Relaxed structures: Pm-3m ZrIr3(100) on Pnma Pt3Ge2(001)

6 cells of ZrIr3(100) on 1 of Pt3Ge2(001), with [010] along [010]; the film is strained by +3.9% and −4.0% in the plane and +0.6% along its normal. The learned potential PET-MAD placed the film on the substrate, for up to three pairs of terminations. DFT then relaxed up to 6 Å on each side of the interface, with the rest of the substrate held and the rest of the film rigid, and the same atoms of each slab alone.

The interface (32 Ge, 54 Ir, 48 Pt and 18 Zr atoms), relaxed in r2SCAN+rVV10:
152
Lattice="7.5684 0 0 0 12.2836 0 0 0 40.32" pbc="T T F"
Ge 3.711 9.257 7.41
Pt 5.719 9.594 8.832
Ge 3.654 3.029 9.04
Pt 4.182 7.293 9.028
Pt 1.859 8.842 8.983
Ge 1.828 6.392 9.096
Pt 7.119 7.311 9.122
Pt 3.398 11.146 9.101
Ge 5.746 12.048 9.129
Pt 0.437 11.117 9.201
Pt 3.335 5.029 10.525
Pt 4.246 1.113 10.592
Pt 5.679 3.5 10.59
Pt 0.48 4.994 10.627
Ge 5.692 6 10.599
Ge 1.881 0.149 10.668
Pt 7.089 1.144 10.689
Ge 3.894 9.206 10.666
Ge 7.457 9.206 10.696
Pt 1.892 2.641 10.816
Pt 1.894 8.754 12.229
Ge 3.929 3.109 12.364
Ge 7.438 3.118 12.353
Ge 1.886 6.193 12.375
Pt 4.23 7.226 12.356
Pt 7.111 7.239 12.412
Pt 0.458 11.163 12.431
Pt 3.347 11.169 12.381
Ge 5.688 12.175 12.42
Pt 5.673 9.631 12.502
Pt 1.892 2.667 13.873
Ge 1.892 0.116 14.074
Pt 4.225 1.121 14.089
Pt 7.128 1.121 14.089
Pt 0.449 5.053 14.118
Pt 3.336 5.053 14.118
Ge 5.676 6.065 14.116
Ge 0.196 9.159 14.102
Ge 3.589 9.159 14.102
Pt 5.676 3.502 14.295
Pt 5.676 9.644 15.623
Ge 0.196 3.018 15.816
Ge 3.589 3.018 15.816
Ge 1.892 6.258 15.844
Pt 4.225 7.263 15.829
Pt 7.128 7.263 15.829
Pt 0.449 11.195 15.8
Pt 3.336 11.195 15.8
Ge 5.676 12.206 15.802
Pt 1.892 8.809 16.046
Pt 5.692 3.501 17.214
Pt 4.239 1.127 17.535
Pt 3.37 5.063 17.527
Ge 4.084 9.186 17.54
Ge 7.423 9.261 17.506
Ge 1.833 0.086 17.563
Pt 1.867 2.615 17.639
Ge 5.719 6.065 17.552
Pt 7.094 0.953 17.726
Pt 0.456 5.076 17.667
Pt 1.968 8.753 18.859
Pt 3.368 11.105 18.919
Ge 7.255 3.045 19.112
Ge 3.999 3.158 19.143
Ge 2.02 6.272 19.297
Pt 4.416 7.336 19.285
Pt 7.398 10.783 19.432
Pt 7.22 7.304 19.521
Ge 5.478 12.266 19.485
Ge 5.944 9.162 20.678
Pt 0.584 4.744 20.811
Ge 5.796 5.872 20.918
Pt 7.266 1.079 20.977
Pt 3.897 1.218 21.004
Ge 1.77 2.472 20.971
Pt 3.407 5.114 21.017
Ge 1.056 9.176 21.034
Pt 5.668 3.332 21.105
Pt 3.615 9.478 21.1
Pt 1.868 11.631 21.121
Zr 3.688 7.322 23.044
Ir 1.795 1.208 23.132
Ir 5.605 1.252 23.141
Zr 7.48 7.31 23.059
Ir 5.581 9.36 23.101
Zr 7.417 11.418 23.094
Zr 3.768 11.461 23.124
Zr 3.68 3.226 23.186
Zr 7.521 3.248 23.2
Ir 1.819 5.319 23.176
Ir 5.559 5.273 23.215
Ir 1.827 9.385 23.245
Ir 1.809 7.33 25.04
Ir 5.582 7.333 25.035
Ir 7.457 9.374 25.035
Ir 3.694 1.191 25.073
Ir 7.49 1.174 25.066
Ir 1.808 3.241 25.12
Ir 5.591 3.233 25.1
Ir 3.685 5.302 25.102
Ir 7.476 5.304 25.057
Ir 3.719 9.368 25.084
Ir 1.802 11.427 25.052
Ir 5.6 11.434 25.092
Ir 1.806 1.19 27.088
Ir 5.592 1.178 27.092
Zr 3.702 3.237 27.082
Zr 7.48 3.237 27.078
Ir 1.804 5.287 27.093
Ir 5.592 5.289 27.091
Zr 3.7 7.338 27.07
Zr 7.48 7.34 27.061
Ir 1.807 9.373 27.077
Ir 5.595 9.384 27.089
Zr 3.693 11.425 27.064
Zr 7.49 11.421 27.068
Ir 3.701 1.19 29.048
Ir 7.485 1.19 29.048
Ir 1.807 3.237 29.028
Ir 5.591 3.237 29.028
Ir 3.701 5.285 29.048
Ir 7.485 5.285 29.048
Ir 1.807 7.332 29.028
Ir 5.591 7.332 29.028
Ir 3.701 9.379 29.048
Ir 7.485 9.379 29.048
Ir 1.807 11.426 29.028
Ir 5.591 11.426 29.028
Ir 1.808 1.192 31.04
Ir 5.592 1.192 31.04
Zr 3.7 3.241 31.015
Zr 7.485 3.241 31.015
Ir 1.808 5.286 31.04
Ir 5.592 5.286 31.04
Zr 3.7 7.336 31.015
Zr 7.485 7.336 31.015
Ir 1.808 9.381 31.04
Ir 5.592 9.381 31.04
Zr 3.7 11.43 31.015
Zr 7.485 11.43 31.015
Ir 3.702 1.191 32.904
Ir 7.486 1.191 32.904
Ir 1.81 3.233 32.9
Ir 5.594 3.233 32.9
Ir 3.702 5.285 32.904
Ir 7.486 5.285 32.904
Ir 1.81 7.328 32.9
Ir 5.594 7.328 32.9
Ir 3.702 9.38 32.904
Ir 7.486 9.38 32.904
Ir 1.81 11.422 32.9
Ir 5.594 11.422 32.9

The strained slab of Pm-3m ZrIr3(100) alone (54 Ir and 18 Zr atoms), relaxed in r2SCAN+rVV10:
72
Lattice="7.5684 0 0 0 12.2836 0 0 0 23.04" pbc="T T F"
Ir 1.862 1.181 6.72
Ir 5.646 1.181 6.72
Zr 3.754 3.228 6.661
Zr 7.538 3.229 6.661
Ir 1.863 5.275 6.72
Ir 5.645 5.275 6.72
Zr 3.754 7.325 6.661
Zr 7.538 7.322 6.661
Ir 1.861 9.37 6.72
Ir 5.647 9.37 6.72
Zr 3.754 11.417 6.661
Zr 7.538 11.419 6.661
Ir 3.754 1.181 8.603
Ir 7.538 1.181 8.603
Ir 1.862 3.228 8.604
Ir 5.646 3.228 8.603
Ir 3.754 5.276 8.604
Ir 7.538 5.276 8.603
Ir 1.862 7.323 8.604
Ir 5.646 7.323 8.603
Ir 3.754 9.37 8.603
Ir 7.538 9.37 8.604
Ir 1.861 11.417 8.604
Ir 5.646 11.417 8.603
Ir 1.862 1.181 10.601
Ir 5.646 1.181 10.601
Zr 3.754 3.229 10.591
Zr 7.538 3.229 10.591
Ir 1.862 5.276 10.601
Ir 5.646 5.276 10.601
Zr 3.754 7.323 10.591
Zr 7.538 7.323 10.591
Ir 1.862 9.37 10.601
Ir 5.646 9.37 10.601
Zr 3.754 11.418 10.591
Zr 7.538 11.418 10.591
Ir 1.861 3.228 12.544
Ir 5.645 3.228 12.544
Ir 1.861 7.323 12.544
Ir 5.645 7.323 12.544
Ir 1.861 11.417 12.544
Ir 5.645 11.417 12.544
Ir 3.754 1.181 12.565
Ir 7.539 1.181 12.565
Ir 3.754 5.276 12.565
Ir 7.539 5.276 12.565
Ir 3.754 9.37 12.565
Ir 7.539 9.37 12.565
Zr 3.754 3.232 14.532
Zr 7.538 3.232 14.532
Zr 3.754 7.327 14.532
Zr 7.538 7.327 14.532
Zr 3.754 11.422 14.532
Zr 7.538 11.422 14.532
Ir 1.862 1.183 14.556
Ir 5.646 1.183 14.556
Ir 1.862 5.277 14.556
Ir 5.646 5.277 14.556
Ir 1.862 9.372 14.556
Ir 5.646 9.372 14.556
Ir 3.756 1.182 16.42
Ir 7.54 1.182 16.42
Ir 1.864 3.224 16.416
Ir 5.648 3.224 16.416
Ir 3.756 5.277 16.42
Ir 7.54 5.277 16.42
Ir 1.864 7.319 16.416
Ir 5.648 7.319 16.416
Ir 3.756 9.371 16.42
Ir 7.54 9.371 16.42
Ir 1.864 11.413 16.416
Ir 5.648 11.413 16.416

The interface (32 Ge, 54 Ir, 48 Pt and 18 Zr atoms), relaxed in r2SCAN+rVV10:
152
Lattice="7.5684 0 0 0 12.2836 0 0 0 38.4" pbc="T T F"
Ge 3.711 9.257 6.524
Pt 5.719 9.594 7.946
Pt 4.182 7.293 8.142
Pt 1.859 8.842 8.097
Ge 3.654 3.029 8.154
Ge 1.828 6.392 8.21
Pt 7.119 7.311 8.236
Pt 3.398 11.146 8.215
Ge 5.746 12.048 8.243
Pt 0.437 11.117 8.315
Pt 3.335 5.029 9.639
Pt 4.246 1.113 9.706
Pt 5.679 3.5 9.704
Pt 0.48 4.994 9.741
Ge 5.692 6 9.713
Ge 1.881 0.149 9.783
Pt 7.089 1.144 9.803
Ge 3.894 9.206 9.78
Ge 7.457 9.206 9.81
Pt 1.892 2.641 9.93
Pt 1.894 8.754 11.343
Ge 3.929 3.109 11.478
Ge 7.438 3.118 11.467
Ge 1.886 6.193 11.489
Pt 4.23 7.226 11.47
Pt 7.111 7.239 11.527
Pt 0.458 11.163 11.545
Pt 3.347 11.169 11.495
Ge 5.688 12.175 11.534
Pt 5.673 9.631 11.616
Pt 1.892 2.667 12.987
Ge 1.892 0.116 13.188
Pt 4.225 1.121 13.204
Pt 7.128 1.121 13.204
Pt 0.449 5.053 13.232
Pt 3.336 5.053 13.232
Ge 5.676 6.065 13.23
Ge 0.196 9.159 13.216
Ge 3.589 9.159 13.216
Pt 5.676 3.502 13.409
Pt 5.676 9.644 14.737
Ge 0.196 3.018 14.93
Ge 3.589 3.018 14.93
Pt 4.225 7.263 14.943
Pt 7.128 7.263 14.943
Pt 0.449 11.195 14.915
Pt 3.336 11.195 14.915
Ge 5.676 12.206 14.916
Ge 1.892 6.258 14.958
Pt 1.892 8.809 15.16
Pt 5.686 3.491 16.381
Pt 4.236 1.066 16.643
Pt 1.887 2.625 16.593
Ge 1.892 0.015 16.677
Pt 7.114 1.054 16.668
Pt 3.339 5.048 16.715
Pt 0.471 5.071 16.748
Ge 5.681 6.027 16.667
Ge 7.415 9.275 16.703
Ge 3.909 9.261 16.752
Ge 3.941 3.088 18.293
Ge 7.433 3.087 18.295
Pt 1.856 8.804 18.271
Pt 4.253 7.29 18.351
Pt 7.085 7.28 18.376
Pt 3.343 11.148 18.438
Ge 5.672 12.151 18.429
Ge 1.912 6.283 18.521
Pt 5.693 9.639 18.519
Pt 0.462 11.173 18.484
Pt 1.912 1.492 19.012
Pt 5.688 3.344 19.954
Pt 0.201 5.118 19.991
Pt 3.617 5.132 20.017
Pt 4.26 1 20.106
Pt 7.118 1.029 20.073
Ge 0.046 9.21 20.341
Ge 5.588 7.085 20.434
Ge 2.042 11.323 20.517
Ge 1.915 3.312 20.578
Ir 5.594 9.246 21.84
Ir 1.916 1.102 21.903
Ir 0.078 7.195 21.924
Ir 2.016 9.209 21.887
Ir 7.525 11.297 21.895
Ir 3.912 3.099 22.009
Ir 7.492 3.1 22.009
Ir 5.71 5.126 22
Ir 3.707 7.181 22.005
Ir 3.989 11.283 21.964
Ir 1.896 5.255 22.119
Ir 5.718 1.027 22.24
Ir 0.025 9.252 23.831
Zr 5.7 7.244 23.878
Ir 3.817 9.249 23.938
Zr 1.931 11.269 23.855
Ir 0.084 1.078 23.958
Ir 3.771 1.069 23.953
Zr 1.924 3.145 23.952
Ir 3.824 5.177 23.951
Ir 7.567 5.161 23.965
Zr 1.898 7.22 24.035
Zr 5.727 11.281 24.04
Zr 5.698 3.111 24.064
Ir 5.704 1.05 25.949
Ir 0.044 3.112 25.945
Ir 3.796 3.113 25.947
Ir 0.01 7.206 25.933
Ir 3.824 7.21 25.929
Ir 5.721 9.241 25.927
Ir 1.906 9.26 25.918
Ir 0.054 11.297 25.928
Ir 3.797 11.292 25.924
Ir 1.926 1.05 25.961
Ir 1.923 5.164 25.954
Ir 5.699 5.177 25.959
Ir 0.029 1.062 27.919
Ir 3.813 1.062 27.919
Zr 1.92 3.11 27.888
Zr 5.704 3.11 27.888
Ir 0.029 5.156 27.919
Ir 3.813 5.156 27.919
Zr 1.92 7.205 27.888
Zr 5.704 7.205 27.888
Ir 0.029 9.251 27.919
Ir 3.813 9.251 27.919
Zr 1.92 11.3 27.888
Zr 5.704 11.3 27.888
Ir 1.925 1.06 29.917
Ir 5.709 1.06 29.917
Ir 0.03 3.11 29.895
Ir 3.814 3.11 29.895
Ir 1.925 5.154 29.917
Ir 5.709 5.154 29.917
Ir 0.03 7.205 29.895
Ir 3.814 7.205 29.895
Ir 1.925 9.249 29.917
Ir 5.709 9.249 29.917
Ir 0.03 11.299 29.895
Ir 3.814 11.299 29.895
Ir 0.032 1.059 31.814
Ir 3.816 1.059 31.814
Ir 0.032 5.154 31.814
Ir 3.816 5.154 31.814
Ir 0.032 9.248 31.814
Ir 3.816 9.248 31.814
Zr 1.924 3.109 31.866
Zr 5.708 3.109 31.866
Zr 1.924 7.204 31.866
Zr 5.708 7.204 31.866
Zr 1.924 11.298 31.866
Zr 5.708 11.298 31.866

The strained slab of Pm-3m ZrIr3(100) alone (54 Ir and 18 Zr atoms), relaxed in r2SCAN+rVV10:
72
Lattice="7.5684 0 0 0 12.2836 0 0 0 23.04" pbc="T T F"
Ir 1.917 1.051 6.614
Ir 5.702 1.051 6.614
Ir 0.026 3.098 6.611
Ir 3.81 3.098 6.611
Ir 1.917 5.146 6.614
Ir 5.702 5.146 6.614
Ir 0.026 7.193 6.611
Ir 3.81 7.193 6.611
Ir 1.917 9.24 6.614
Ir 5.702 9.24 6.614
Ir 0.026 11.287 6.611
Ir 3.81 11.287 6.611
Ir 0.025 1.052 8.515
Ir 3.81 1.052 8.515
Zr 1.918 3.099 8.503
Zr 5.702 3.099 8.503
Ir 0.025 5.146 8.515
Ir 3.81 5.146 8.515
Zr 1.918 7.193 8.503
Zr 5.702 7.193 8.503
Ir 0.025 9.241 8.515
Ir 3.81 9.241 8.515
Zr 1.918 11.288 8.503
Zr 5.702 11.288 8.503
Ir 1.917 1.052 10.497
Ir 5.702 1.052 10.497
Ir 0.025 3.099 10.5
Ir 3.809 3.099 10.5
Ir 1.917 5.146 10.497
Ir 5.702 5.146 10.497
Ir 0.025 7.193 10.5
Ir 3.809 7.193 10.5
Ir 1.917 9.241 10.497
Ir 5.702 9.241 10.497
Ir 0.025 11.288 10.5
Ir 3.809 11.288 10.5
Zr 1.917 3.1 12.442
Zr 5.701 3.1 12.442
Zr 1.917 7.195 12.442
Zr 5.701 7.195 12.442
Zr 1.917 11.289 12.442
Zr 5.701 11.289 12.442
Ir 0.025 1.051 12.473
Ir 3.809 1.051 12.473
Ir 0.025 5.146 12.473
Ir 3.809 5.146 12.473
Ir 0.025 9.24 12.473
Ir 3.809 9.24 12.473
Ir 0.026 3.099 14.449
Ir 3.811 3.099 14.449
Ir 0.026 7.194 14.449
Ir 3.811 7.194 14.449
Ir 0.026 11.289 14.449
Ir 3.811 11.289 14.449
Ir 1.921 1.049 14.472
Ir 5.705 1.049 14.472
Ir 1.921 5.144 14.472
Ir 5.705 5.144 14.472
Ir 1.921 9.238 14.472
Ir 5.705 9.238 14.472
Ir 0.028 1.049 16.369
Ir 3.812 1.049 16.369
Zr 1.921 3.099 16.421
Zr 5.705 3.099 16.421
Ir 0.028 5.143 16.369
Ir 3.812 5.143 16.369
Zr 1.921 7.193 16.421
Zr 5.705 7.193 16.421
Ir 0.028 9.238 16.369
Ir 3.812 9.238 16.369
Zr 1.921 11.288 16.421
Zr 5.705 11.288 16.421

The interface (32 Ge, 54 Ir, 48 Pt and 18 Zr atoms), relaxed in r2SCAN+rVV10:
152
Lattice="7.5684 0 0 0 12.2836 0 0 0 40.32" pbc="T T F"
Ge 0.106 3.059 7.29
Ge 3.685 3.066 7.289
Pt 5.678 3.48 8.687
Ge 5.675 6.035 8.844
Pt 4.197 1.144 9.002
Pt 7.163 1.141 9.001
Pt 1.897 2.645 8.986
Pt 0.403 4.982 9.017
Pt 3.383 4.98 9.017
Ge 1.895 0.149 9.062
Ge 1.893 6.31 10.503
Pt 4.266 7.272 10.54
Pt 7.09 7.278 10.537
Ge 5.677 12.05 10.477
Ge 3.924 3.106 10.628
Ge 7.431 3.107 10.625
Pt 1.896 8.787 10.565
Pt 0.46 11.13 10.572
Pt 3.326 11.13 10.574
Pt 5.677 9.585 10.791
Pt 1.892 2.617 12.109
Ge 0.134 9.171 12.238
Ge 3.655 9.171 12.241
Ge 1.891 0.09 12.277
Pt 4.249 1.107 12.265
Pt 7.103 1.108 12.264
Pt 0.471 5.049 12.311
Pt 3.317 5.042 12.316
Ge 5.678 6.083 12.285
Pt 5.677 3.537 12.425
Pt 5.676 9.644 13.802
Ge 0.196 3.018 13.994
Ge 3.589 3.018 13.994
Ge 1.892 6.258 14.022
Pt 4.225 7.263 14.007
Pt 7.128 7.263 14.007
Pt 0.449 11.195 13.979
Pt 3.336 11.195 13.979
Ge 5.676 12.206 13.981
Pt 1.892 8.809 14.224
Pt 5.676 3.475 15.491
Ge 1.892 0.077 15.734
Pt 4.233 1.089 15.736
Pt 7.12 1.089 15.736
Pt 0.441 5.021 15.707
Pt 3.344 5.021 15.707
Ge 5.676 6.026 15.692
Ge 3.98 9.266 15.72
Ge 7.373 9.266 15.72
Pt 1.892 2.64 15.913
Pt 1.906 8.787 17.068
Ge 1.887 6.307 17.257
Pt 7.077 7.268 17.426
Pt 4.297 7.248 17.479
Pt 5.664 9.691 17.509
Pt 0.453 11.275 17.53
Pt 3.319 11.275 17.528
Ge 3.976 2.846 17.554
Ge 7.37 2.87 17.562
Ge 5.678 12.252 17.584
Pt 3.351 4.931 18.697
Pt 0.398 4.97 18.755
Ge 0.213 9.255 18.928
Ge 3.561 9.296 18.992
Pt 1.876 2.638 19.069
Ge 1.883 0.172 19.314
Pt 5.675 3.399 19.306
Ge 5.662 5.901 19.333
Pt 4.289 1.084 19.398
Pt 7.058 1.067 19.457
Pt 1.939 7.423 19.675
Pt 5.687 9.574 20.405
Pt 0.513 10.962 20.805
Pt 3.299 11.045 20.803
Pt 3.813 5.578 21.236
Ge 3.881 8.036 21.199
Ge 0.058 8.175 21.217
Ge 5.7 12.015 21.239
Ge 1.961 3.701 21.293
Pt 0.234 5.683 21.3
Zr 1.977 1.374 23.053
Zr 5.769 1.835 23.119
Zr 1.977 9.829 23.109
Ir 0.224 3.624 23.211
Ir 3.733 3.61 23.206
Zr 5.772 5.55 23.198
Zr 5.76 9.659 23.239
Ir 4.011 11.848 23.243
Ir 7.512 11.849 23.247
Zr 1.993 5.741 23.398
Ir 0.089 7.674 23.471
Ir 3.872 7.682 23.476
Ir 0.099 1.569 25.104
Ir 3.856 1.563 25.1
Ir 1.975 11.81 25.088
Ir 1.982 3.572 25.235
Ir 5.762 3.598 25.152
Ir 0.105 9.787 25.163
Ir 3.85 9.789 25.163
Ir 5.764 11.845 25.216
Ir 0.056 5.634 25.261
Ir 3.91 5.637 25.264
Ir 1.977 7.736 25.28
Ir 5.767 7.702 25.267
Zr 1.979 1.561 27.177
Zr 5.761 1.563 27.168
Ir 0.081 3.6 27.199
Ir 3.876 3.603 27.201
Zr 1.978 5.636 27.197
Zr 5.764 5.652 27.229
Ir 0.088 7.716 27.245
Ir 3.87 7.717 27.244
Zr 1.977 9.784 27.202
Zr 5.762 9.788 27.175
Ir 0.095 11.814 27.189
Ir 3.861 11.812 27.186
Ir 0.086 1.567 29.152
Ir 3.87 1.567 29.152
Ir 1.979 3.615 29.172
Ir 5.763 3.615 29.172
Ir 0.086 5.662 29.152
Ir 3.87 5.662 29.152
Ir 1.979 7.71 29.172
Ir 5.763 7.71 29.172
Ir 0.086 9.756 29.152
Ir 3.87 9.756 29.152
Ir 1.979 11.804 29.172
Ir 5.763 11.804 29.172
Zr 1.979 1.572 31.139
Zr 5.763 1.572 31.139
Zr 1.979 5.666 31.139
Zr 5.763 5.666 31.139
Zr 1.979 9.761 31.139
Zr 5.763 9.761 31.139
Ir 0.086 3.616 31.164
Ir 3.871 3.616 31.164
Ir 0.086 7.711 31.164
Ir 3.871 7.711 31.164
Ir 0.086 11.806 31.164
Ir 3.871 11.806 31.164
Ir 0.088 1.563 33.024
Ir 3.873 1.563 33.024
Ir 1.98 3.616 33.028
Ir 5.764 3.616 33.028
Ir 0.088 5.658 33.024
Ir 3.873 5.658 33.024
Ir 1.98 7.71 33.028
Ir 5.764 7.71 33.028
Ir 0.088 9.752 33.024
Ir 3.873 9.752 33.024
Ir 1.98 11.805 33.028
Ir 5.764 11.805 33.028
